Relaxed structures from a DFT study of interstitial H in amorphous In2O3

They can include metastable forms and reference structures, such as a clean host or a free molecule. Learned potentials proposed many of the starting structures, and made any amorphous part.

A periodic cell (1 H, 72 In and 108 O atoms, charge +1), relaxed in r2SCAN:
181
Lattice="13.4364 0 0 0 13.4364 0 0 0 13.4364" pbc="T T T"
O 2.86 11.834 0.002
O 12.628 12.05 0.106
O 11.08 4.054 0.235
O 1.959 3.785 0.272
In 7.353 9.673 0.342
O 12.37 1.723 0.374
O 8.431 2.156 0.421
In 2.227 9.023 0.418
O 6.395 7.677 0.477
In 6.84 3.547 0.615
O 0.228 9.464 0.633
O 11.055 7 0.656
O 1.804 7.025 0.846
In 13.267 3.8 1.059
O 8.018 5.346 1.069
O 9.396 13.054 1.091
O 5.561 10.681 1.228
O 10.747 10.463 1.33
In 13.133 7.156 1.401
In 2.713 13.259 1.499
O 6.671 0.456 1.661
In 3.722 3.904 1.689
In 10.268 5.318 1.652
In 10.078 8.541 1.81
O 4.485 5.876 1.949
In 12.765 10.766 2.033
O 8.082 10.37 2.178
In 12.395 0.883 2.325
O 3.318 1.807 2.305
O 5.718 3.316 2.299
In 6.519 6.495 2.259
In 8.664 1.229 2.38
O 2.995 8.936 2.396
O 12.535 5.392 2.52
O 1 0.192 2.56
In 6.638 12.035 2.574
O 12.017 8.579 2.731
O 13.384 2.733 2.9
O 2.047 4.612 2.913
O 8.643 7.519 2.924
In 9.838 11.688 2.867
O 10.582 1.832 2.951
In 2.797 6.579 2.98
In 4.798 9.668 2.962
O 4.359 12.799 3.027
O 11.847 12.436 3.06
In 5.319 1.441 3.24
O 9.675 4.677 3.423
O 0.934 7.556 3.458
In 1.732 1.884 3.716
O 5.868 8.048 3.661
O 0.601 10.981 3.727
O 8.374 12.898 3.67
O 7.532 2.08 3.971
In 0.242 4.591 4.146
In 7.777 9.196 4.077
In 1.743 9.364 4.145
O 6.858 5.609 4.178
O 9.74 10.025 4.197
O 6.214 10.769 4.184
In 12.458 7.657 4.545
In 10.374 3.138 4.606
In 8.911 6.191 4.727
O 3.609 10.175 4.8
O 4.713 2.682 4.973
In 6.765 3.707 5.071
O 3.467 6.248 5.079
In 4.597 12.005 5.058
In 13.241 12.403 5.082
O 5.913 0.171 5.182
O 0.838 0.755 5.321
In 7.981 0.546 5.431
O 1.664 3.343 5.35
O 10.804 6.742 5.4
In 5.601 6.794 5.492
O 12.182 3.695 5.575
O 0.035 6.109 5.624
O 7.889 7.893 5.741
O 11.252 12.329 5.717
O 8.805 4.275 5.835
O 12.671 9.33 5.836
In 10.863 10.316 5.858
O 9.758 1.612 5.992
H 2.452 0.16 6.142
In 3.503 4.242 6.077
O 1.874 8.715 6.169
O 3.361 13.303 6.386
In 0.097 2.331 6.544
O 5.572 4.876 6.493
In 5.087 1.327 6.718
In 3.84 9.404 6.841
O 6.963 2.38 6.945
In 1.553 6.76 6.898
O 8.439 12.662 6.941
In 11.68 5.681 7.036
O 5.069 11.181 7.052
O 5.003 7.798 7.215
O 0.244 11.932 7.186
In 10.497 0.018 7.296
In 0.61 9.917 7.446
In 9.034 2.985 7.503
O 9.868 10.047 7.585
In 8.824 8.279 7.664
O 12.262 1.179 7.751
O 4.095 2.797 7.789
O 2.611 5.266 7.848
In 6.974 11.6 7.93
O 10.499 7.027 8.221
O 2.618 10.463 8.236
O 1.008 2.824 8.345
In 5.991 3.932 8.335
O 10.72 4.145 8.264
O 13.33 6.144 8.318
O 7.765 6.626 8.305
In 3.617 12.28 8.408
O 5.42 13.426 8.548
O 7.093 9.554 8.675
O 1.934 7.981 8.76
O 9.72 1.423 8.854
In 13.33 13.138 8.969
O 2.048 0.078 9.114
O 8.04 4.039 9.073
In 6.144 7.569 9.077
O 12.832 9.48 9.061
In 2.766 2.076 9.225
O 11.073 12.351 9.15
In 9.366 5.704 9.326
In 0.825 4.552 9.426
In 10.96 10.267 9.393
O 5.162 5.473 9.508
In 11.531 2.554 9.581
In 3.277 6.41 9.568
O 7.859 12.063 9.783
In 0.124 7.678 9.924
O 4.375 8.18 10.067
O 5.918 2.735 10.193
O 9.427 9.029 10.163
In 2.828 9.565 10.227
In 9.439 13.348 10.269
O 12.871 1.179 10.442
In 5.776 0.606 10.552
O 12.602 4.084 10.567
O 3.761 11.466 10.57
O 2.738 3.65 10.665
O 1.478 6.122 10.682
In 7.763 10.17 10.666
In 8.013 3.021 10.888
O 3.71 1.057 10.961
O 0.463 12.13 10.976
O 6.88 7.308 11.094
O 10.073 3.032 11.19
O 7.821 0.961 11.294
In 5 4.362 11.346
O 12.153 7.262 11.347
O 9.664 6.072 11.415
O 1.187 9.075 11.396
In 2.404 12.847 11.408
O 11.284 10.268 11.662
In 10.436 8.222 11.825
O 10.607 0.168 12.024
In 11.645 5.277 11.956
O 3.928 6.071 12.013
O 6.22 9.837 11.98
O 7.039 4.441 12.135
In 5.141 7.834 12.148
In 13.298 10.473 12.147
In 12.99 0.329 12.308
In 2.848 2.404 12.41
O 5.752 12.965 12.357
O 3.691 9.284 12.527
O 8.427 11.338 12.558
In 1.934 5.674 12.677
In 7.923 6.446 12.661
In 4.73 11.177 12.674
O 1.65 0.773 12.899
In 10.402 2.139 13.042
In 10.456 11.737 13.103
O 4.675 3.247 13.154
O 13.331 5.487 13.243
In 7.646 13.344 13.176
O 8.964 8.386 13.281

A periodic cell (1 H, 72 In and 108 O atoms, charge +1), relaxed in HSE06:
181
Lattice="13.4364 0 0 0 13.4364 0 0 0 13.4364" pbc="T T T"
O 12.589 12.097 0.078
O 11.043 4.056 0.213
O 1.957 3.795 0.277
In 7.359 9.655 0.347
O 12.335 1.731 0.369
O 8.435 2.154 0.44
O 6.396 7.675 0.486
In 2.232 8.991 0.47
In 6.847 3.538 0.607
O 0.304 9.607 0.627
O 11.052 6.952 0.683
O 1.74 7.026 0.843
In 13.253 3.771 1.046
O 7.996 5.35 1.065
O 9.377 13.027 1.088
O 5.566 10.672 1.243
O 10.776 10.448 1.339
In 13.115 7.072 1.433
In 10.212 5.288 1.629
In 2.801 13.252 1.588
O 6.684 0.427 1.656
In 3.716 3.897 1.675
In 10.12 8.522 1.801
O 4.473 5.87 1.942
In 12.789 10.815 2.026
O 8.09 10.357 2.172
In 12.403 0.875 2.307
O 3.336 1.804 2.345
O 5.706 3.299 2.252
In 6.495 6.481 2.263
In 8.669 1.205 2.376
O 3.019 8.921 2.424
O 1.029 0.177 2.531
O 12.572 5.329 2.521
In 6.66 12.018 2.568
O 12.06 8.519 2.712
O 13.403 2.701 2.872
O 2.07 4.601 2.931
O 8.692 7.518 2.925
In 9.847 11.673 2.855
O 10.579 1.806 2.956
In 2.817 6.55 3.027
In 4.821 9.654 2.978
O 11.848 12.444 3.041
O 4.396 12.811 3.065
In 5.353 1.457 3.257
O 9.708 4.666 3.421
O 0.975 7.542 3.504
In 1.726 1.865 3.712
O 5.904 8.044 3.658
O 8.39 12.884 3.664
O 0.578 10.96 3.764
O 7.515 2.063 3.961
In 7.809 9.178 4.061
In 0.259 4.56 4.151
O 6.878 5.6 4.175
In 1.757 9.362 4.158
O 9.751 10.034 4.2
O 6.233 10.758 4.176
In 10.393 3.119 4.597
In 12.48 7.64 4.553
In 8.936 6.177 4.707
O 3.621 10.184 4.806
O 4.758 2.693 4.984
O 3.556 6.223 5.047
In 6.784 3.704 5.092
In 4.64 11.997 5.079
In 13.261 12.39 5.126
O 5.932 0.17 5.218
O 0.849 0.738 5.314
O 1.689 3.32 5.342
In 7.993 0.525 5.417
O 10.828 6.71 5.39
O 12.208 3.641 5.535
In 5.638 6.79 5.504
O 0.035 6.081 5.635
O 7.917 7.877 5.728
O 11.279 12.301 5.733
O 8.816 4.26 5.815
O 12.665 9.296 5.853
In 10.873 10.298 5.857
O 9.745 1.606 5.982
H 2.489 0.154 6.141
In 3.522 4.259 6.064
O 1.884 8.706 6.18
O 3.391 13.299 6.391
In 0.113 2.319 6.537
O 5.594 4.881 6.504
In 5.103 1.338 6.729
In 3.849 9.412 6.837
In 1.492 6.77 6.941
O 8.438 12.664 6.942
O 6.96 2.4 6.965
In 11.664 5.696 7.054
O 5.081 11.185 7.065
O 5.039 7.834 7.202
O 0.259 11.905 7.206
In 10.504 0.018 7.281
In 9.024 2.986 7.49
In 0.614 9.898 7.46
O 9.875 10.014 7.571
O 12.278 1.152 7.712
In 8.798 8.281 7.659
O 4.094 2.799 7.781
O 2.622 5.305 7.814
In 6.974 11.622 7.946
O 10.709 4.145 8.241
O 10.451 7.011 8.209
O 2.637 10.46 8.234
O 0.995 2.856 8.332
In 5.975 3.949 8.344
O 13.306 6.138 8.342
O 7.735 6.67 8.353
In 3.612 12.287 8.417
O 5.414 13.427 8.569
O 7.078 9.582 8.707
O 9.729 1.43 8.829
O 1.897 7.986 8.766
O 12.798 9.454 9.035
In 13.328 13.147 8.961
O 2.046 0.101 9.089
O 8.034 4.047 9.062
In 6.116 7.611 9.106
O 11.053 12.35 9.133
In 2.751 2.094 9.202
In 9.333 5.71 9.324
In 10.95 10.281 9.379
In 0.792 4.545 9.461
O 5.123 5.474 9.518
In 11.496 2.571 9.571
In 3.249 6.412 9.557
O 7.888 12.076 9.777
In 0.111 7.693 9.95
O 4.332 8.177 10.085
O 5.908 2.767 10.197
O 9.415 9.076 10.176
In 2.81 9.583 10.224
In 9.441 13.378 10.254
O 12.782 1.163 10.41
In 5.759 0.64 10.559
O 2.668 3.654 10.636
O 12.554 4.095 10.565
O 3.725 11.472 10.583
O 1.469 6.128 10.687
In 7.757 10.216 10.681
O 3.708 1.085 10.94
In 7.992 3.031 10.874
O 0.472 12.153 10.966
O 6.811 7.267 11.121
O 10.038 3.018 11.176
O 7.804 0.98 11.286
O 12.126 7.261 11.35
In 5.011 4.401 11.363
O 9.641 6.083 11.403
O 1.164 9.107 11.364
In 2.406 12.888 11.413
O 11.299 10.268 11.665
In 10.422 8.243 11.798
O 10.55 0.169 12.027
In 11.623 5.29 11.963
O 3.908 6.077 12.047
O 6.221 9.832 11.992
O 7.04 4.432 12.146
In 13.306 10.515 12.144
In 5.109 7.843 12.175
In 12.97 0.357 12.281
O 5.788 12.943 12.319
In 2.82 2.436 12.374
O 3.677 9.306 12.58
O 8.429 11.32 12.569
In 1.916 5.674 12.682
In 7.912 6.457 12.662
In 4.74 11.187 12.68
O 1.574 0.85 12.774
In 10.38 2.142 13.022
O 4.645 3.26 13.124
In 10.455 11.732 13.103
O 13.317 5.448 13.233
In 7.656 13.335 13.159
O 8.978 8.373 13.278
O 2.947 11.994 13.427

A periodic cell (1 H, 72 In and 108 O atoms, charge -1), relaxed in r2SCAN:
181
Lattice="13.4364 0 0 0 13.4364 0 0 0 13.4364" pbc="T T T"
O 12.61 11.956 0.059
O 11.12 4.038 0.232
O 1.966 3.83 0.305
O 12.322 1.661 0.429
O 0.081 9.204 0.353
In 7.312 9.666 0.376
O 8.425 2.136 0.476
O 6.379 7.678 0.541
O 11.019 6.957 0.581
In 6.813 3.528 0.669
In 2.179 9.143 0.768
O 1.819 7.043 0.889
In 13.293 3.826 1.029
O 8.014 5.329 1.087
O 9.376 13.005 1.105
In 13.13 7.165 1.3
O 10.696 10.421 1.251
O 5.565 10.717 1.304
In 10.293 5.295 1.656
In 10.048 8.495 1.75
O 6.656 0.416 1.764
In 3.701 3.882 1.8
In 12.77 10.598 1.804
In 2.497 12.601 1.853
O 4.524 5.795 2.06
O 8.09 10.327 2.203
In 6.53 6.479 2.306
O 1.424 10.706 2.28
In 12.414 0.895 2.387
In 8.678 1.196 2.405
O 3.233 1.851 2.434
O 5.769 3.204 2.398
O 12.539 5.438 2.495
O 3.235 8.673 2.538
O 11.998 8.595 2.641
In 6.704 12.016 2.696
O 0.931 0.084 2.81
O 0 2.757 2.829
In 9.862 11.625 2.819
O 8.676 7.496 2.941
O 10.625 1.739 3.004
O 2.027 4.678 2.98
O 11.953 12.241 3.042
In 2.802 6.616 3.052
In 4.91 9.644 3.054
O 4.215 12.671 3.101
In 5.145 1.34 3.214
O 9.711 4.669 3.43
O 0.946 7.754 3.427
O 5.967 8.015 3.748
O 8.485 12.881 3.714
In 1.698 1.873 3.827
O 7.956 2.214 4.084
In 0.207 4.563 4.139
In 7.83 9.165 4.138
In 1.786 9.576 4.126
O 6.891 5.58 4.211
O 9.755 10.035 4.205
O 6.302 10.769 4.287
In 12.513 7.637 4.455
In 10.255 3.078 4.624
In 8.942 6.165 4.753
O 3.742 10.117 4.81
In 13.208 12.54 4.804
O 5.97 0.206 4.956
O 4.738 2.689 4.984
In 6.756 3.661 5.039
O 0.243 1.038 5.15
O 3.477 6.217 5.162
In 4.561 12.016 5.165
O 10.847 6.758 5.336
O 1.163 11.203 5.349
O 1.645 3.335 5.424
In 8.006 0.556 5.463
O 12.095 3.772 5.596
O 0.087 6.105 5.565
In 5.636 6.764 5.556
O 12.625 9.296 5.719
O 7.932 7.854 5.792
O 8.817 4.292 5.895
In 10.858 10.28 5.871
O 11.495 12.234 5.97
O 9.823 1.567 6.082
In 3.512 4.207 6.119
O 1.899 8.672 6.117
O 3.515 13.359 6.42
O 5.607 4.84 6.519
In 13.425 2.432 6.635
In 5.08 1.29 6.676
In 1.632 6.739 6.827
In 3.811 9.361 6.845
O 6.974 2.303 6.908
In 11.679 5.677 6.971
O 8.432 12.65 6.968
In 0.61 10.11 7.148
O 5.095 11.101 7.108
O 5.013 7.775 7.269
In 10.507 13.432 7.367
In 9.023 2.962 7.527
O 9.808 10.059 7.573
In 8.791 8.279 7.734
O 4.136 2.785 7.821
H 0.09 11.942 7.85
O 12.223 1.224 7.875
O 2.6 5.218 7.872
In 6.953 11.6 7.987
O 2.546 10.538 8.141
O 10.477 6.999 8.169
O 10.706 4.143 8.283
O 13.337 6.132 8.25
In 3.6 12.35 8.311
O 1 2.815 8.416
In 5.98 3.909 8.364
O 7.745 6.623 8.388
O 5.486 13.378 8.597
O 2.048 7.93 8.683
O 7.066 9.533 8.73
O 12.81 9.468 8.758
O 9.659 1.423 8.916
O 8.021 4.015 9.085
In 13.31 13.224 9.126
O 2.056 0.121 9.173
In 6.115 7.562 9.154
O 10.99 12.342 9.213
In 2.802 2.104 9.271
In 9.38 5.674 9.312
In 10.976 10.244 9.336
In 0.807 4.581 9.427
O 5.156 5.46 9.547
In 11.475 2.573 9.623
In 3.277 6.404 9.573
In 0.123 7.719 9.753
O 7.824 12.031 9.846
O 9.408 9.014 10.125
In 2.809 9.6 10.086
O 5.914 2.713 10.224
O 4.35 8.198 10.154
In 9.387 13.332 10.306
O 12.769 1.216 10.541
In 5.771 0.555 10.59
O 12.577 4.108 10.563
O 3.732 11.454 10.568
O 2.798 3.65 10.739
O 1.469 6.14 10.672
In 7.73 10.126 10.708
In 7.98 3.005 10.911
O 3.745 1.069 11.02
O 0.437 12.155 11.004
O 1.121 9.107 11.101
O 10.032 3.042 11.234
O 6.816 7.336 11.174
O 12.121 7.267 11.189
O 7.794 0.947 11.366
In 4.964 4.327 11.387
O 9.634 6.062 11.411
In 2.402 12.873 11.41
O 11.267 10.251 11.581
In 10.418 8.202 11.78
In 11.639 5.316 11.942
O 6.161 9.833 12.029
In 13.302 10.41 12.028
O 10.56 0.153 12.057
O 3.943 6.055 12.064
O 7.014 4.417 12.175
In 5.049 7.864 12.242
In 12.965 0.3 12.36
O 5.74 12.913 12.401
In 2.847 2.38 12.503
O 8.397 11.298 12.577
In 1.953 5.739 12.691
In 7.888 6.431 12.679
O 3.579 9.27 12.734
In 4.656 11.148 12.712
O 1.536 0.831 12.77
In 10.434 11.7 13.045
In 10.387 2.125 13.066
O 4.679 3.236 13.247
O 13.336 5.516 13.202
O 8.932 8.386 13.242
In 7.608 13.299 13.229
O 2.808 11.886 13.391

A periodic cell (1 H, 72 In and 108 O atoms, charge -1), relaxed in HSE06:
181
Lattice="13.4364 0 0 0 13.4364 0 0 0 13.4364" pbc="T T T"
O 12.601 11.953 0.045
O 11.128 4.034 0.222
O 1.956 3.839 0.297
O 12.289 1.633 0.42
O 0.096 9.216 0.355
In 7.316 9.646 0.377
O 8.444 2.142 0.499
O 6.385 7.671 0.547
O 11.019 6.937 0.614
In 6.83 3.524 0.662
In 2.176 9.114 0.802
O 1.795 7.038 0.898
In 13.307 3.854 1.044
O 8.004 5.333 1.081
O 9.361 12.985 1.107
In 13.12 7.16 1.309
O 10.707 10.414 1.256
O 5.576 10.702 1.321
In 10.289 5.273 1.647
In 10.065 8.486 1.742
O 6.67 0.388 1.761
In 3.703 3.88 1.788
In 12.779 10.602 1.793
In 2.506 12.577 1.885
O 4.524 5.784 2.065
O 8.103 10.308 2.196
O 5.763 3.181 2.35
In 6.52 6.469 2.308
O 1.433 10.694 2.281
In 12.413 0.896 2.369
In 8.685 1.181 2.408
O 3.247 1.882 2.47
O 12.564 5.426 2.493
O 12.014 8.589 2.645
O 3.245 8.657 2.563
In 6.733 11.994 2.682
O 0.933 0.095 2.783
O 13.432 2.753 2.818
In 9.873 11.618 2.815
O 8.707 7.499 2.945
O 10.628 1.707 3.03
O 2.022 4.684 2.968
O 11.965 12.236 3.036
In 2.809 6.603 3.068
In 4.921 9.631 3.062
O 4.208 12.695 3.118
In 5.16 1.345 3.213
O 9.73 4.652 3.421
O 0.959 7.757 3.458
O 5.989 8.012 3.748
O 8.495 12.869 3.709
In 1.691 1.877 3.812
O 7.941 2.198 4.078
In 0.219 4.563 4.145
In 7.85 9.153 4.13
In 1.799 9.568 4.135
O 6.903 5.575 4.212
O 9.751 10.062 4.223
O 6.312 10.762 4.268
In 12.521 7.637 4.467
In 10.271 3.071 4.625
In 8.959 6.155 4.735
O 3.744 10.143 4.804
In 13.197 12.55 4.806
O 5.979 0.219 4.957
O 4.77 2.706 4.986
In 6.778 3.66 5.061
O 3.528 6.199 5.13
O 0.301 1.017 5.168
In 4.595 12.027 5.16
O 10.871 6.705 5.314
O 1.096 11.161 5.335
In 8.015 0.544 5.45
O 1.658 3.337 5.41
O 12.114 3.751 5.588
O 0.095 6.1 5.571
In 5.639 6.752 5.553
O 7.971 7.847 5.781
O 12.591 9.249 5.777
O 8.826 4.278 5.88
In 10.861 10.289 5.876
O 11.493 12.238 5.97
O 9.812 1.569 6.082
In 3.521 4.223 6.108
O 1.92 8.668 6.131
O 3.553 13.357 6.423
O 5.619 4.843 6.529
In 0.007 2.425 6.627
In 5.084 1.309 6.663
In 3.833 9.381 6.824
O 6.969 2.313 6.92
In 1.593 6.753 6.857
In 11.67 5.673 6.977
O 8.422 12.662 6.97
O 5.112 11.114 7.097
O 5.04 7.808 7.247
In 0.607 10.091 7.152
In 10.512 0.007 7.364
In 9.012 2.962 7.521
O 9.823 10.033 7.571
In 8.782 8.279 7.727
O 4.133 2.785 7.814
O 2.608 5.25 7.845
O 12.237 1.225 7.864
H 0.086 11.936 7.863
In 6.948 11.625 8.003
O 2.564 10.54 8.122
O 10.445 6.977 8.151
O 10.69 4.141 8.276
O 13.32 6.132 8.263
In 3.6 12.36 8.304
O 1.006 2.844 8.405
In 5.962 3.917 8.372
O 7.732 6.662 8.431
O 5.479 13.364 8.628
O 2.016 7.929 8.7
O 12.807 9.473 8.771
O 7.054 9.557 8.754
O 9.664 1.428 8.905
O 8.011 4.018 9.077
In 13.315 13.233 9.127
O 2.058 0.135 9.157
In 6.097 7.594 9.17
O 10.97 12.345 9.198
In 2.798 2.113 9.26
In 9.36 5.673 9.306
In 10.974 10.26 9.33
In 0.781 4.583 9.438
In 11.455 2.577 9.616
O 5.128 5.461 9.55
In 3.259 6.404 9.57
In 0.115 7.727 9.772
O 7.849 12.043 9.843
O 9.399 9.054 10.133
In 2.792 9.607 10.06
O 5.906 2.731 10.227
O 4.321 8.197 10.159
In 9.388 13.353 10.3
O 12.709 1.194 10.532
In 5.757 0.574 10.603
O 12.546 4.112 10.555
O 3.697 11.442 10.587
O 2.787 3.649 10.72
O 1.464 6.129 10.674
In 7.724 10.163 10.715
In 7.965 3.009 10.901
O 3.739 1.076 11.012
O 0.443 12.165 11.012
O 1.121 9.124 11.096
O 10.007 3.018 11.228
O 6.766 7.299 11.194
O 12.101 7.268 11.187
O 7.779 0.958 11.368
In 4.961 4.348 11.393
O 9.627 6.062 11.401
In 2.405 12.886 11.415
O 11.276 10.247 11.58
In 10.401 8.21 11.751
In 11.639 5.324 11.944
O 6.166 9.829 12.038
In 13.302 10.417 12.024
O 10.52 0.137 12.062
O 3.928 6.062 12.08
O 7.012 4.404 12.181
In 5.033 7.868 12.255
In 12.958 0.299 12.35
O 5.763 12.888 12.38
In 2.834 2.401 12.477
O 8.399 11.282 12.587
O 1.509 0.874 12.699
In 1.945 5.746 12.697
In 7.881 6.432 12.677
In 4.657 11.148 12.725
O 3.595 9.278 12.803
In 10.431 11.689 13.046
In 10.381 2.123 13.053
O 4.653 3.25 13.226
O 13.331 5.522 13.198
O 8.944 8.371 13.235
In 7.616 13.284 13.219
O 2.855 11.97 13.404

A periodic cell (72 In and 108 O atoms), relaxed in r2SCAN:
180
Lattice="13.4364 0 0 0 13.4364 0 0 0 13.4364" pbc="T T T"
O 12.616 11.957 0.054
O 11.135 4.057 0.222
O 1.955 3.836 0.268
O 0.094 9.221 0.337
O 8.417 2.137 0.448
In 7.311 9.677 0.357
O 12.307 1.672 0.47
O 11.025 6.957 0.548
O 6.381 7.688 0.515
In 6.816 3.543 0.648
In 2.192 9.162 0.741
O 1.839 7.061 0.861
In 13.295 3.842 1.016
O 8.018 5.341 1.064
O 9.372 13.01 1.091
O 10.704 10.431 1.236
In 13.148 7.183 1.279
O 5.574 10.727 1.281
In 10.293 5.31 1.649
O 6.659 0.411 1.74
In 10.05 8.5 1.715
In 3.7 3.87 1.756
In 12.774 10.604 1.8
In 2.51 12.619 1.829
O 4.531 5.785 2.022
O 8.103 10.318 2.193
In 6.533 6.484 2.284
O 1.427 10.719 2.279
In 12.413 0.908 2.435
In 8.675 1.2 2.384
O 3.234 1.836 2.4
O 5.761 3.197 2.359
O 12.538 5.469 2.499
O 3.249 8.677 2.512
O 11.997 8.602 2.615
In 6.72 12.016 2.682
O 0.94 0.071 2.81
O 0.01 2.769 2.812
In 9.863 11.625 2.803
O 2.032 4.665 2.947
O 8.695 7.5 2.926
O 10.615 1.744 3.002
In 2.81 6.606 3.007
In 4.928 9.644 3.033
O 11.954 12.234 3.079
O 4.224 12.679 3.08
In 5.151 1.337 3.188
O 9.699 4.663 3.41
O 0.952 7.743 3.381
O 5.978 8.014 3.733
O 8.493 12.887 3.698
In 1.709 1.874 3.8
O 7.954 2.209 4.069
In 0.22 4.546 4.119
In 7.851 9.167 4.131
In 1.81 9.559 4.082
O 6.892 5.577 4.191
O 9.767 10.073 4.226
O 6.316 10.768 4.27
In 12.509 7.565 4.384
In 10.259 3.086 4.615
In 8.94 6.161 4.739
O 3.752 10.138 4.777
In 13.265 12.523 4.793
O 5.982 0.203 4.942
O 4.752 2.678 4.96
In 6.766 3.657 5.024
O 0.182 1.054 5.087
O 3.484 6.179 5.129
In 4.578 12.024 5.144
O 10.851 6.726 5.313
In 8.018 0.557 5.448
O 1.659 3.306 5.41
O 1.157 11.144 5.394
O 0.103 6.078 5.538
In 5.632 6.75 5.529
O 12.099 3.765 5.587
O 12.638 9.168 5.713
O 7.953 7.856 5.78
O 8.816 4.277 5.881
In 10.923 10.241 5.862
O 1.984 8.604 6.036
O 9.853 1.551 6.067
In 3.528 4.184 6.089
O 11.729 12.123 6.178
O 3.518 13.361 6.405
O 5.614 4.827 6.503
In 13.423 2.424 6.608
In 5.091 1.283 6.658
In 1.663 6.695 6.773
In 3.851 9.375 6.804
O 6.984 2.287 6.9
O 8.474 12.648 6.942
In 11.692 5.684 6.959
In 0.657 9.918 7.081
O 5.108 11.109 7.093
O 5.011 7.764 7.243
In 10.539 13.413 7.341
In 9.025 2.949 7.513
O 9.837 10.069 7.553
In 8.809 8.289 7.722
O 4.128 2.766 7.801
O 12.278 1.166 7.863
O 2.614 5.205 7.858
In 6.982 11.604 7.969
O 2.516 10.548 8.078
O 13.352 6.163 8.224
O 10.495 7.004 8.162
O 10.702 4.143 8.257
In 3.59 12.35 8.291
O 0.946 2.843 8.406
In 5.976 3.908 8.351
O 7.758 6.628 8.367
O 2.019 7.96 8.627
O 5.501 13.352 8.592
O 7.065 9.539 8.708
O 12.858 9.601 8.736
O 9.717 1.423 8.894
O 1.936 0.089 9.072
O 8.022 4.005 9.074
In 6.122 7.565 9.125
In 2.742 2.099 9.211
O 11.145 12.386 9.211
In 9.381 5.676 9.294
In 10.974 10.286 9.318
In 13.233 13.357 9.26
In 0.807 4.612 9.428
O 5.156 5.468 9.525
In 3.278 6.425 9.528
In 11.449 2.654 9.655
In 0.121 7.752 9.724
O 7.985 11.983 9.778
In 2.801 9.609 10.037
O 4.343 8.209 10.111
O 9.419 9.023 10.083
O 5.89 2.724 10.215
In 9.426 13.365 10.302
O 12.54 4.215 10.536
O 3.7 11.476 10.51
In 5.729 0.587 10.57
O 1.482 6.186 10.649
O 12.756 1.368 10.652
O 2.751 3.652 10.69
In 7.739 10.119 10.688
O 3.67 1.055 10.922
In 7.955 3.008 10.909
O 0.389 12.2 10.987
O 6.825 7.364 11.146
O 1.112 9.153 11.063
O 9.999 3.046 11.238
O 12.138 7.335 11.182
O 7.778 0.935 11.32
In 4.949 4.343 11.366
O 9.638 6.088 11.389
In 2.378 12.853 11.408
O 11.249 10.287 11.555
In 10.408 8.229 11.748
In 11.641 5.389 11.963
O 3.948 6.068 12.042
O 6.16 9.851 12
In 13.281 10.42 12.016
O 10.575 0.165 12.054
O 6.998 4.435 12.158
In 5.052 7.877 12.21
In 12.961 0.329 12.42
In 2.817 2.39 12.448
O 5.706 12.938 12.37
O 8.379 11.314 12.568
In 1.96 5.758 12.667
In 7.886 6.445 12.656
O 3.581 9.282 12.693
In 4.659 11.154 12.695
O 1.551 0.814 12.784
In 10.419 11.714 13.039
In 10.391 2.147 13.069
O 4.657 3.217 13.197
O 13.349 5.543 13.198
O 8.934 8.405 13.216
In 7.59 13.312 13.203
O 2.795 11.862 13.371
